Relaxed point defects in Bi14Mo5O36 (C2)

Each is one defect in a periodic cell, named by the atoms that it adds and removes. Nearby atoms may have rearranged, and its site needn't be the most stable one. Unless it was free, the lattice is the bulk crystal's, which may come from another functional.

One interstitial Cu atom (Bi28CuMo10O72, atomic moments summing to 0.9 μB), loosely relaxed in r2SCAN:
111
Lattice="1.4571 -5.6649 -8.5403 -1.4571 -5.6649 8.5403 -17.2408 -2.8325 -0.0618" pbc="T T T"
O -13.57 -7.707 -7.684
O -0.513 -6.329 -6.716
Bi -9.816 -8.449 -6.614
O -3.214 -7.785 -6.245
Bi -15.364 -8.522 -5.776
O -8.254 -7.148 -5.752
O -5.839 -6.159 -5.4
O -11.129 -7.206 -5.34
O -13.83 -7.002 -4.882
O -13.794 -9.839 -4.763
Bi -3.649 -5.767 -4.767
Bi -6.517 -8.119 -4.621
O -16.487 -10.05 -4.342
O -16.472 -7.202 -4.283
Bi -9.3 -5.403 -4.174
Bi -12.118 -8.559 -3.844
O -1.964 -7.045 -3.813
O -1.904 -4.145 -3.666
Bi -14.877 -11.345 -3.385
O -4.64 -7.142 -3.353
Bi -14.885 -5.703 -3.374
O -4.644 -4.351 -3.265
O -9.834 -8.87 -3.218
O -7.396 -7.171 -2.873
Bi -0.451 -5.664 -2.773
O -7.576 -10.1 -2.68
O -7.538 -4.542 -2.575
O -12.404 -10.69 -2.372
O -12.316 -5.044 -2.391
Bi -3.251 -8.614 -2.304
Bi -3.171 -3 -2.209
Bi -5.866 -5.728 -1.889
O -13.655 -7.468 -1.72
O -15.616 -9.435 -1.616
Bi -8.562 -8.448 -1.557
O -15.535 -3.779 -1.581
Bi -8.511 -2.888 -1.607
O -10.285 -6.71 -1.474
O -16.534 -6.64 -1.424
O -16.536 -12.286 -1.322
O -2.184 -10.524 -0.971
O -2.362 -5.01 -1.042
Mo -11.483 -11.256 -0.943
O -5.373 -9.125 -0.868
Mo -11.484 -5.541 -0.893
O -1.234 -7.443 -0.732
O -1.212 -1.866 -0.689
Mo -14.508 -8.5 -0.589
O -5.123 -3.534 -0.649
Mo -14.375 -2.889 -0.575
O -10.434 -9.925 -0.392
O -10.418 -4.248 -0.319
O -4.037 -1.147 -0.153
Mo -0.035 -8.498 0.045
Mo -0.016 -2.938 0.026
O -13.281 -9.579 0.107
O -3.995 -7.035 0.121
O -13.159 -4.02 0.053
O -6.826 -6.997 0.321
O -6.744 -1.423 0.319
O -12.137 -12.027 0.537
Mo -2.913 -11.267 0.497
O -12.218 -6.463 0.486
Mo -2.788 -5.789 0.545
Mo -5.63 -8.388 0.818
O -15.171 -7.57 0.799
O -16.101 -10.386 0.926
Mo -5.619 -2.678 0.856
O -16.169 -4.823 1.001
O -0.875 -4.048 1.112
O -3.963 -10.058 1.245
O -0.829 -9.524 1.249
O -7.048 -9.495 1.413
Bi -8.476 -11.17 1.521
Bi -8.389 -5.684 1.502
O -3.726 -4.639 1.467
Bi -11.461 -8.488 1.627
O -6.74 -3.818 1.625
O -1.745 -6.55 1.807
Bi -14.03 -11.438 2.231
O -9.733 -7.229 2.205
Bi -14.059 -5.753 2.219
O -5.067 -7.932 2.516
O -9.732 -9.979 2.836
Bi -16.826 -8.539 2.77
O -9.714 -4.243 2.872
O -12.685 -7.313 3.041
O -7.339 -6.204 3.234
O -12.521 -10.047 3.256
O -12.524 -4.279 3.258
Bi -2.371 -2.774 3.338
Bi -2.333 -8.456 3.38
O -15.278 -6.971 3.67
Bi -5.076 -5.798 3.732
O -15.217 -9.857 3.756
Cu -10.215 -7.824 3.932
Bi -7.465 -8.297 4.021
O -17.918 -10.074 4.214
O -17.93 -7.215 4.248
Bi -10.746 -5.138 4.505
Bi -13.558 -8.606 4.635
O -3.362 -6.999 4.734
O -3.349 -4.116 4.839
O -11.177 -8.909 5.224
O -6.017 -7.175 5.232
O -6.039 -4.429 5.249
O -8.778 -7.323 5.588
Bi -1.898 -5.604 5.78
Bi -7.328 -5.57 6.581
O -14.999 -7.467 6.866
O -11.762 -6.738 6.97

One interstitial Cu atom (Bi28CuMo10O72, charge +2, atomic moments summing to 0.9 μB), loosely relaxed in r2SCAN:
111
Lattice="1.4571 -5.6649 -8.5403 -1.4571 -5.6649 8.5403 -17.2408 -2.8325 -0.0618" pbc="T T T"
O -13.561 -7.733 -7.769
Bi -9.944 -8.641 -6.795
O -0.409 -6.481 -6.833
O -8.449 -7.089 -6.281
O -3.332 -7.844 -6.187
Cu -9.827 -5.78 -5.911
Bi -15.405 -8.567 -5.825
O -11.133 -7.189 -5.533
O -5.947 -6.222 -5.286
O -13.885 -7.028 -4.969
O -13.801 -9.888 -4.835
Bi -3.685 -5.735 -4.722
Bi -6.303 -8.237 -4.317
O -16.499 -7.213 -4.349
O 0.734 -7.208 -4.295
Bi -12.143 -8.576 -3.911
O -2.001 -7.041 -3.803
O -1.944 -4.147 -3.729
Bi -14.884 -11.346 -3.407
Bi -14.918 -5.722 -3.434
Bi -8.965 -5.36 -3.441
O -4.684 -9.957 -3.304
O -4.676 -7.161 -3.258
O -9.901 -8.961 -3.199
O -4.61 -4.416 -3.172
O -7.422 -7.127 -2.783
Bi -0.43 -5.662 -2.807
O -7.513 -9.984 -2.719
O -12.521 -10.538 -2.431
O -12.377 -5.041 -2.418
Bi -3.148 -8.594 -2.272
Bi -3.157 -2.92 -2.277
O -7.531 -4.357 -2.212
O -15.546 -9.434 -1.663
O -13.532 -7.483 -1.723
Bi -5.715 -5.596 -1.723
O -15.514 -3.786 -1.673
Bi -8.66 -8.512 -1.58
O -10.145 -6.481 -1.626
Bi -8.757 -2.55 -1.523
O -16.522 -12.341 -1.353
O -16.445 -6.731 -1.366
Mo -11.602 -11.134 -0.998
O -2.267 -10.571 -0.996
O -2.185 -4.833 -0.981
O -1.212 -7.509 -0.901
Mo -11.494 -5.451 -0.934
O -1.158 -1.924 -0.836
O -5.186 -9.161 -0.666
Mo -14.365 -2.902 -0.664
Mo -14.41 -8.536 -0.628
O -5.024 -3.583 -0.595
O -10.472 -9.92 -0.37
O -10.443 -4.138 -0.341
O -3.972 -6.8 -0.129
O -4.086 -1.142 -0.068
O -13.201 -9.668 0.02
Mo -0.064 -8.544 -0.028
O -13.138 -4.053 -0.031
Mo 0.002 -2.964 -0.007
O -6.781 -1.488 0.32
O -12.178 -12.088 0.394
O -6.727 -7.115 0.442
Mo -2.89 -11.3 0.523
O -12.027 -6.413 0.468
Mo -2.738 -5.674 0.517
O -15.018 -7.682 0.833
O -16.141 -10.438 0.879
Mo -5.59 -8.388 0.923
O -16.111 -4.831 0.896
Mo -5.646 -2.734 0.88
O -0.88 -9.582 1.155
O -0.822 -3.992 1.199
O -3.821 -10.12 1.453
Bi -8.432 -11.263 1.562
O -1.691 -6.586 1.644
Bi -8.519 -5.614 1.564
O -3.654 -4.602 1.557
O -6.777 -3.918 1.56
O -6.7 -9.523 1.718
Bi -11.295 -8.417 1.841
Bi -14.243 -11.421 2.116
Bi -14.082 -5.814 2.234
O -4.664 -7.73 2.34
O -9.604 -7.232 2.621
Bi -16.835 -8.529 2.736
O -9.854 -10.104 2.801
O -9.76 -4.259 2.785
O -12.549 -10.017 3.034
O -12.555 -7.232 3.162
O -7.346 -6.106 3.229
Bi -2.371 -8.468 3.313
O -12.544 -4.333 3.262
Bi -2.372 -2.812 3.329
O -15.237 -9.932 3.686
O -15.264 -7.021 3.658
Bi -5.072 -5.743 3.772
Bi -7.92 -8.039 4.03
O -17.95 -10.043 4.199
O -17.96 -7.207 4.201
Bi -10.767 -5.249 4.45
Bi -13.526 -8.667 4.599
O -3.414 -7.023 4.729
O -3.38 -4.161 4.833
O -6.136 -7.103 5.236
O -11.289 -9.032 5.397
O -8.941 -7.071 5.664
Bi -1.87 -5.668 5.74
Bi -7.305 -5.574 6.592
O -11.886 -6.566 6.737
O -14.998 -7.482 6.767

One interstitial Mg atom (Bi28MgMo10O72, charge +2), loosely relaxed in r2SCAN:
111
Lattice="1.4571 -5.6649 -8.5403 -1.4571 -5.6649 8.5403 -17.2408 -2.8325 -0.0618" pbc="T T T"
O -13.604 -7.636 -7.666
O -0.269 -6.488 -6.994
Bi -9.88 -8.467 -6.606
O -8.219 -7.218 -5.938
Bi -15.346 -8.481 -5.8
O -5.917 -6.159 -5.363
O -11.115 -7.232 -5.213
O -13.811 -9.886 -4.827
O -13.811 -7.028 -4.752
Bi -3.72 -5.707 -4.796
Bi -6.501 -8.143 -4.556
O 0.705 -7.156 -4.378
O 0.692 -4.289 -4.309
O -2.006 -7.014 -3.917
Bi -9.231 -5.3 -3.94
Bi -12.084 -8.656 -3.789
O -2 -4.099 -3.79
Bi -14.979 -11.306 -3.547
Bi -14.985 -5.668 -3.356
O -4.722 -7.133 -3.349
O -9.887 -9.012 -3.189
O -4.626 -4.396 -3.237
O -7.496 -7.132 -2.904
Bi -0.519 -5.666 -2.886
O -7.555 -10.044 -2.701
O -7.504 -4.388 -2.708
O -12.171 -10.988 -2.475
Bi -3.257 -8.598 -2.372
O -12.465 -4.994 -2.255
Bi -3.219 -2.901 -2.318
Bi -5.864 -5.649 -1.945
O -15.699 -9.257 -1.769
Bi -8.634 -8.455 -1.613
O -13.478 -7.479 -1.564
O -10.29 -6.619 -1.573
O -15.67 -3.979 -1.62
Bi -8.556 -2.807 -1.557
O -16.477 -12.127 -1.181
O -16.232 -6.705 -1.18
O -1.305 -7.442 -1.061
O -2.217 -10.507 -1.017
O -2.14 -4.823 -0.984
O -1.08 -1.934 -0.984
Mo -11.407 -11.208 -0.889
Mo -11.508 -5.549 -0.842
O -5.175 -9.227 -0.708
Mo -14.53 -8.513 -0.645
O -5.144 -3.57 -0.586
Mo -14.603 -3.189 -0.41
Mg -14.549 -11.702 -0.338
O -13.505 -9.976 -0.327
O -10.596 -9.75 -0.273
O -10.493 -4.219 -0.265
O -3.96 -6.901 -0.229
O -4.034 -1.148 -0.158
Mo -17.081 -5.581 -0.1
Mo -0.2 -8.335 0.05
O -13.256 -4.162 0.174
O -6.752 -7.115 0.328
O -6.782 -1.328 0.288
O -12.27 -12.088 0.414
Mo -2.658 -5.853 0.375
Mo -2.854 -11.306 0.462
O -12.015 -6.456 0.644
O -16.033 -10.393 0.788
Mo -5.652 -8.405 0.84
O -15.944 -4.482 0.842
Mo -5.742 -2.666 0.834
O -14.878 -7.815 0.975
O -0.913 -9.455 1.203
O -0.559 -3.713 1.239
O -1.406 -6.735 1.378
O -3.773 -10.198 1.476
O -6.947 -3.777 1.529
Bi -8.588 -11.257 1.584
O -6.797 -9.537 1.583
Bi -8.584 -5.617 1.569
O -3.407 -4.83 1.568
Bi -11.341 -8.432 1.973
O -4.729 -7.79 2.264
Bi -13.956 -5.826 2.294
O -4.754 -2.249 2.265
Bi -14.001 -11.381 2.582
O -9.677 -7.228 2.611
Bi -16.75 -8.503 2.754
O -9.769 -9.949 2.906
O -9.775 -4.299 2.859
O -7.384 -6.142 3.187
Bi -2.415 -2.809 3.219
Bi -2.382 -8.454 3.31
O -12.566 -7.222 3.342
O -12.522 -4.329 3.283
O -12.561 -9.993 3.477
O -15.291 -7.002 3.697
Bi -5.15 -5.749 3.71
O -15.243 -9.88 3.85
Bi -7.923 -8.148 3.995
O -0.723 -4.3 4.205
O -0.737 -7.139 4.263
Bi -10.726 -5.312 4.531
O -3.439 -6.981 4.721
O -3.405 -4.135 4.721
Bi -13.537 -8.571 4.863
O -6.134 -7.165 5.163
O -6.122 -4.387 5.203
O -11.339 -8.982 5.446
O -8.935 -7.149 5.63
Bi -1.954 -5.628 5.671
Bi -7.337 -5.598 6.56
O -15.366 -7.615 7.043
O -11.475 -6.589 7.284

One interstitial Mg atom (Bi28MgMo10O72), loosely relaxed in r2SCAN:
111
Lattice="1.4571 -5.6649 -8.5403 -1.4571 -5.6649 8.5403 -17.2408 -2.8325 -0.0618" pbc="T T T"
O -5.047 -6.821 -7.957
Mo -1.036 -5.758 -8.034
O -13.65 -7.648 -7.728
O -0.145 -6.678 -6.767
Bi -9.839 -8.442 -6.689
O -3.28 -7.828 -6.102
O -8.173 -7.191 -5.925
Bi -15.348 -8.576 -5.702
O -11.134 -7.238 -5.386
O -5.911 -6.084 -5.249
O -13.733 -9.912 -4.767
O -13.798 -6.975 -4.845
Bi -3.655 -5.826 -4.69
Bi -6.508 -8.113 -4.636
O -16.471 -10.049 -4.279
O -16.471 -7.203 -4.273
Bi -9.243 -5.321 -4.124
Bi -12.06 -8.601 -3.861
O -1.923 -7.016 -3.765
O -1.907 -4.1 -3.717
Bi -14.879 -11.379 -3.357
Bi -14.872 -5.708 -3.374
O -9.856 -9.016 -3.259
O -4.65 -4.373 -3.3
O -4.684 -7.144 -3.248
O -7.455 -7.15 -2.928
O -7.531 -10.09 -2.818
O -7.542 -4.429 -2.8
Bi -0.499 -5.584 -2.74
O -12.361 -10.715 -2.354
O -12.416 -5.015 -2.322
Bi -3.326 -2.953 -2.305
Bi -3.314 -8.688 -2.218
Bi -5.907 -5.572 -1.98
Bi -8.591 -8.499 -1.665
O -13.634 -7.52 -1.728
Bi -8.527 -2.804 -1.717
O -10.238 -6.649 -1.615
O -15.623 -9.47 -1.459
O -16.697 -12.141 -1.41
O -16.675 -6.552 -1.381
O -15.618 -3.844 -1.414
O -2.518 -5.125 -1.273
O -2.132 -10.493 -1.023
O -5.465 -3.135 -0.98
Mo -11.435 -11.204 -0.909
Mo -11.43 -5.523 -0.922
O -1.228 -1.594 -0.729
O -5.04 -9.363 -0.6
Mo -14.395 -8.584 -0.555
Mo -14.402 -2.898 -0.545
O -10.413 -9.883 -0.299
O -1.404 -7.421 -0.313
O -10.382 -4.206 -0.341
Mo -0.174 -2.843 0.022
O -3.866 -1.129 -0.041
O -13.164 -9.701 0.088
Mo -0.146 -8.589 0.123
O -6.959 -7.167 0.238
O -4.253 -6.847 0.152
O -13.169 -3.967 0.158
O -12.106 -12.137 0.47
O -12.077 -6.423 0.48
Mo -2.853 -5.564 0.479
Mg -5.301 -10.964 0.682
Mo -5.53 -8.117 0.777
O -15.043 -7.711 0.857
O -1.221 -4.021 0.855
Mo -5.471 -2.817 0.851
O -4.114 -4.239 0.952
O -16.254 -10.574 1.109
O -16.272 -5.037 1.145
O -0.874 -9.849 1.183
O -6.637 -9.68 1.419
O -6.909 -3.71 1.448
Bi -8.386 -11.251 1.523
O -3.557 -10.395 1.519
Bi -8.491 -5.54 1.472
Bi -11.304 -8.474 1.844
O -2.25 -6.181 2.059
Bi -14.024 -11.44 2.25
Bi -14.039 -5.781 2.255
O -9.579 -7.216 2.445
O -4.94 -7.906 2.464
O -9.711 -9.895 2.834
Bi -16.807 -8.545 2.827
O -9.711 -4.282 2.814
O -7.284 -6.11 3.091
O -12.528 -10.002 3.246
O -12.555 -7.227 3.182
O -12.508 -4.321 3.218
Bi -2.374 -8.394 3.377
Bi -2.383 -2.765 3.409
Bi -7.897 -8.169 3.697
O -15.277 -7.02 3.676
Bi -5.038 -5.767 3.71
O -15.249 -9.852 3.77
O -17.919 -10.051 4.215
O -17.891 -7.19 4.279
Bi -10.751 -5.304 4.404
Bi -13.518 -8.59 4.688
O -3.417 -7.005 4.764
O -3.383 -4.14 4.869
O -6.096 -7.168 5.078
O -6.056 -4.441 5.238
O -11.319 -9.036 5.323
O -8.923 -7.192 5.384
Bi -1.916 -5.599 5.79
Bi -7.408 -5.781 6.335
O -15.113 -7.529 6.785
O -11.666 -6.637 6.955

One interstitial Mg atom (Bi28MgMo10O72, charge -2), loosely relaxed in r2SCAN:
111
Lattice="1.4571 -5.6649 -8.5403 -1.4571 -5.6649 8.5403 -17.2408 -2.8325 -0.0618" pbc="T T T"
O -13.606 -7.654 -7.744
O -0.396 -6.382 -6.836
Bi -9.801 -8.465 -6.528
O -3.457 -7.903 -6.276
Bi -15.36 -8.448 -5.852
O -11.23 -7.204 -5.383
O -5.979 -6.155 -5.413
O -13.948 -6.911 -4.995
O -13.779 -9.897 -4.865
O -8.644 -7.668 -4.884
Bi -3.802 -5.691 -4.828
Bi -6.45 -8.217 -4.489
O 0.708 -7.189 -4.318
O 0.722 -4.355 -4.301
Bi -9.363 -5.228 -4.015
O -2 -7.009 -3.883
Bi -12.107 -8.667 -3.849
O -1.989 -4.115 -3.788
Bi -14.901 -11.293 -3.439
Bi -14.896 -5.626 -3.445
O -4.687 -9.952 -3.291
O -4.661 -7.063 -3.305
O -4.698 -4.364 -3.289
O -7.594 -9.883 -3.232
O -10.287 -9.548 -2.997
Mg -8.924 -8.206 -2.868
Bi -0.474 -5.617 -2.879
O -7.269 -7.137 -2.787
O -7.591 -4.351 -2.613
O -12.408 -5.019 -2.459
O -12.736 -10.594 -2.255
Bi -3.209 -8.523 -2.34
Bi -3.254 -2.891 -2.342
Bi -6.158 -10.949 -1.964
O -10.45 -6.998 -1.938
Bi -5.933 -5.664 -1.927
O -15.429 -9.257 -1.807
O -15.563 -3.774 -1.665
O -13.445 -7.298 -1.566
Bi -8.723 -2.755 -1.636
O -16.57 -6.597 -1.463
O -16.452 -12.275 -1.414
Mo -11.489 -5.796 -1.119
Mo -11.587 -11.139 -0.984
O -2.051 -10.457 -0.986
O -2.192 -4.847 -0.981
O -1.161 -7.488 -0.899
O -1.238 -1.809 -0.768
O -5.02 -9.281 -0.672
O -10.287 -4.578 -0.681
O -5.057 -3.35 -0.695
Mo -14.417 -8.421 -0.602
Mo -14.412 -2.908 -0.608
O -3.912 -6.937 -0.254
O -10.531 -9.92 -0.207
Mo -17.207 -11.323 -0.118
Bi -8.397 -8.933 -0.056
O -4.086 -0.873 -0.075
Mo -0.021 -2.852 -0.03
O -13.215 -4.026 0.052
O -13.253 -9.475 0.199
O -6.849 -1.312 0.251
O -12.257 -12.017 0.391
Mo -2.794 -11.169 0.479
O -6.594 -7.342 0.467
O -11.942 -6.461 0.498
Mo -2.776 -5.745 0.454
O -16.027 -10.292 0.699
O -15.2 -7.521 0.736
O -16.101 -4.703 0.831
Mo -5.797 -2.654 0.767
Mo -5.26 -8.444 0.961
O -0.683 -9.49 1.236
O -6.987 -3.877 1.245
O -0.799 -3.868 1.205
O -3.564 -9.856 1.429
O -3.743 -4.672 1.424
Bi -8.687 -11.428 1.495
Bi -8.603 -5.829 1.466
O -1.656 -6.529 1.616
O -6.222 -9.534 1.949
Bi -11.328 -8.466 1.896
Bi -14.044 -11.421 2.2
Bi -14.052 -5.723 2.153
O -4.395 -7.516 2.279
O -9.818 -4.465 2.603
Bi -16.822 -8.459 2.704
O -9.716 -7.231 2.781
O -9.816 -10.093 2.859
O -12.672 -7.197 3.131
O -7.329 -6.206 3.11
O -12.534 -4.244 3.083
O -12.564 -9.984 3.264
Bi -2.359 -8.396 3.319
Bi -2.387 -2.77 3.298
O -15.318 -6.953 3.605
O -15.255 -9.83 3.709
Bi -5.154 -5.727 3.786
Bi -7.93 -8.119 4.057
O -17.931 -9.968 4.198
O -0.757 -4.332 4.197
Bi -10.721 -5.474 4.388
Bi -13.597 -8.553 4.663
O -3.418 -6.975 4.766
O -3.382 -4.116 4.785
O -11.317 -8.83 5.203
O -6.132 -7.151 5.172
O -8.986 -7.07 5.651
Bi -1.886 -5.601 5.715
O -15.026 -7.532 6.8
O -11.913 -6.616 6.811

One interstitial Mg atom (Bi28MgMo10O72, charge -1, atomic moments summing to 2.7 μB), loosely relaxed in r2SCAN:
111
Lattice="1.4571 -5.6649 -8.5403 -1.4571 -5.6649 8.5403 -17.2408 -2.8325 -0.0618" pbc="T T T"
O -5.15 -6.799 -7.966
Mo -1.015 -5.717 -8.017
O -13.637 -7.65 -7.75
Bi -9.839 -8.435 -6.686
O -0.228 -6.653 -6.658
O -3.26 -7.855 -6.09
O -8.183 -7.175 -5.929
Bi -15.385 -8.63 -5.719
O -11.133 -7.224 -5.379
O -5.921 -6.061 -5.265
O -13.805 -6.986 -4.859
O -13.73 -9.931 -4.779
Bi -3.629 -5.786 -4.68
Bi -6.471 -8.09 -4.644
O -16.454 -10.084 -4.27
O -16.476 -7.252 -4.28
Bi -9.264 -5.313 -4.111
Bi -12.096 -8.588 -3.877
O -1.907 -6.985 -3.789
O -1.927 -4.118 -3.693
Bi -14.892 -11.428 -3.357
Bi -14.923 -5.726 -3.405
O -4.699 -7.134 -3.271
O -4.62 -4.374 -3.268
O -9.881 -9.014 -3.238
O -7.46 -7.145 -2.94
O -7.55 -10.076 -2.82
O -7.549 -4.422 -2.795
Bi -0.475 -5.603 -2.746
O -12.36 -10.713 -2.344
O -12.4 -5.021 -2.318
Bi -3.34 -2.906 -2.256
Bi -3.332 -8.739 -2.174
Bi -5.907 -5.591 -1.995
O -13.663 -7.559 -1.769
Bi -8.592 -8.485 -1.671
Bi -8.538 -2.798 -1.716
O -10.195 -6.598 -1.609
O -16.647 -12.202 -1.444
O -15.649 -9.507 -1.428
O -16.647 -6.564 -1.383
O -15.618 -3.875 -1.423
O -2.398 -5.041 -1.153
O -2.218 -10.525 -1.112
Mo -11.417 -11.17 -0.905
Mo -11.414 -5.498 -0.914
O -5.398 -3.24 -0.924
O -1.216 -1.616 -0.681
O -5.093 -9.398 -0.634
Mo -14.413 -8.589 -0.561
Mo -14.406 -2.924 -0.558
O -1.361 -7.498 -0.432
O -10.429 -9.831 -0.274
O -10.383 -4.175 -0.304
O -4.143 -6.883 0.044
Mo -0.117 -2.833 0.032
O -3.989 -1.089 -0.004
O -13.176 -9.691 0.099
Mo -0.111 -8.629 0.078
O -13.16 -3.984 0.149
O -6.879 -7.156 0.229
O -12.089 -12.133 0.444
O -12.076 -6.44 0.449
Mo -2.913 -5.603 0.488
Mg -5.276 -10.991 0.69
Mo -5.55 -8.182 0.817
O -15.059 -7.681 0.828
Mo -5.495 -2.688 0.84
O -1.1 -3.966 0.967
O -16.262 -10.609 1.112
O -0.872 -9.893 1.106
O -16.214 -4.954 1.127
O -4.011 -4.326 1.068
Bi -8.436 -11.233 1.535
O -6.646 -9.676 1.469
Bi -8.443 -5.465 1.466
O -6.915 -3.706 1.475
O -3.602 -10.292 1.551
Bi -11.3 -8.447 1.852
O -2.123 -6.231 1.966
Bi -14.046 -11.431 2.258
Bi -14.046 -5.772 2.263
O -9.562 -7.2 2.419
O -4.831 -7.869 2.473
Bi -16.848 -8.58 2.818
O -9.712 -4.273 2.807
O -9.724 -9.871 2.859
O -7.286 -6.112 3.101
O -12.531 -9.996 3.249
O -12.543 -7.206 3.201
O -12.508 -4.304 3.215
Bi -2.47 -8.454 3.332
Bi -2.412 -2.742 3.367
Bi -7.935 -8.156 3.704
O -15.268 -7.029 3.667
Bi -5.062 -5.764 3.716
O -15.241 -9.867 3.751
O -17.924 -10.099 4.152
O -17.879 -7.235 4.285
Bi -10.754 -5.294 4.404
Bi -13.549 -8.586 4.67
O -3.431 -7.018 4.752
O -3.4 -4.146 4.854
O -6.111 -7.162 5.097
O -6.096 -4.426 5.226
O -11.347 -9.041 5.354
O -8.951 -7.186 5.387
Bi -1.975 -5.594 5.799
Bi -7.411 -5.741 6.352
O -15.116 -7.568 6.761
O -11.614 -6.571 6.958

One interstitial Mg atom (Bi28MgMo10O72, charge +1, atomic moments summing to 0.9 μB), loosely relaxed in r2SCAN:
111
Lattice="1.4571 -5.6649 -8.5403 -1.4571 -5.6649 8.5403 -17.2408 -2.8325 -0.0618" pbc="T T T"
O -5.037 -6.885 -8.022
Mo -0.996 -5.721 -8.047
O -13.617 -7.696 -7.693
O -0.115 -6.704 -6.829
Bi -9.876 -8.44 -6.69
O -3.201 -7.751 -6.219
O -8.212 -7.199 -5.909
Bi -15.332 -8.558 -5.722
O -11.15 -7.216 -5.382
O -5.918 -6.108 -5.268
O -13.826 -6.972 -4.861
O -13.745 -9.919 -4.772
Bi -6.552 -8.112 -4.584
Bi -3.652 -5.782 -4.631
O -16.495 -10.035 -4.256
O -16.499 -7.207 -4.265
Bi -9.309 -5.308 -4.095
Bi -12.091 -8.58 -3.862
O -1.96 -7.05 -3.735
O -1.934 -4.163 -3.696
Bi -14.869 -11.379 -3.362
Bi -14.877 -5.679 -3.383
O -9.9 -8.997 -3.257
O -4.71 -7.147 -3.24
O -4.637 -4.378 -3.245
O -7.515 -7.112 -2.924
O -7.556 -10.02 -2.836
O -7.564 -4.377 -2.799
Bi -0.431 -5.65 -2.736
O -12.423 -5 -2.359
O -12.4 -10.679 -2.346
Bi -3.254 -2.909 -2.321
Bi -3.276 -8.673 -2.247
Bi -5.962 -5.596 -1.984
Bi -8.657 -8.467 -1.652
O -13.572 -7.454 -1.668
Bi -8.615 -2.776 -1.719
O -15.554 -9.427 -1.569
O -10.279 -6.635 -1.616
O -15.589 -3.813 -1.512
O -16.55 -12.279 -1.39
O -16.662 -6.577 -1.335
O -2.383 -5.046 -1.088
O -1.968 -10.418 -0.973
Mo -11.476 -11.189 -0.906
Mo -11.474 -5.505 -0.926
O -5.316 -3.336 -0.798
O -1.232 -1.625 -0.783
O -5.028 -9.388 -0.585
Mo -14.382 -8.556 -0.568
O -1.355 -7.589 -0.57
Mo -14.404 -2.896 -0.565
O -10.404 -4.196 -0.375
O -10.426 -9.888 -0.297
O -3.856 -0.985 -0.167
Mo -0.14 -2.808 0.037
O -13.163 -9.677 0.092
Mo -0.13 -8.685 0.056
O -4.245 -6.778 0.079
O -13.167 -3.99 0.092
O -6.972 -7.19 0.209
O -12.124 -12.109 0.493
O -12.062 -6.397 0.516
Mo -2.961 -5.576 0.516
Mg -5.265 -11.004 0.692
Mo -5.605 -8.195 0.818
O -15.057 -7.712 0.848
Mo -5.567 -2.759 0.898
O -16.273 -10.56 0.98
O -16.183 -4.904 1.047
O -1.096 -3.916 1.031
O -3.956 -4.274 1.238
O -0.851 -9.84 1.263
O -6.652 -9.737 1.426
O -3.517 -10.404 1.549
Bi -8.557 -5.612 1.506
Bi -8.506 -11.224 1.594
O -6.835 -3.766 1.556
Bi -11.361 -8.451 1.842
O -2.075 -6.321 1.865
Bi -14.042 -11.439 2.229
Bi -14.053 -5.762 2.24
O -4.872 -7.931 2.439
O -9.608 -7.242 2.483
O -9.742 -9.915 2.842
Bi -16.812 -8.539 2.77
O -9.743 -4.294 2.807
O -7.306 -6.146 3.104
O -12.549 -9.987 3.232
O -12.576 -7.206 3.184
O -12.529 -4.299 3.213
Bi -2.356 -8.492 3.378
Bi -2.352 -2.792 3.406
O -15.266 -9.859 3.743
O -15.29 -7.021 3.652
Bi -5.061 -5.802 3.732
Bi -7.925 -8.174 3.798
O -17.935 -10.054 4.182
O -17.914 -7.185 4.234
Bi -10.793 -5.285 4.414
Bi -13.565 -8.576 4.672
O -3.431 -7.068 4.765
O -3.397 -4.186 4.84
O -6.124 -7.177 5.123
O -6.076 -4.426 5.203
O -11.353 -8.998 5.293
O -8.957 -7.154 5.423
Bi -1.886 -5.639 5.758
Bi -7.428 -5.68 6.337
O -15.077 -7.495 6.82
O -11.723 -6.634 6.942
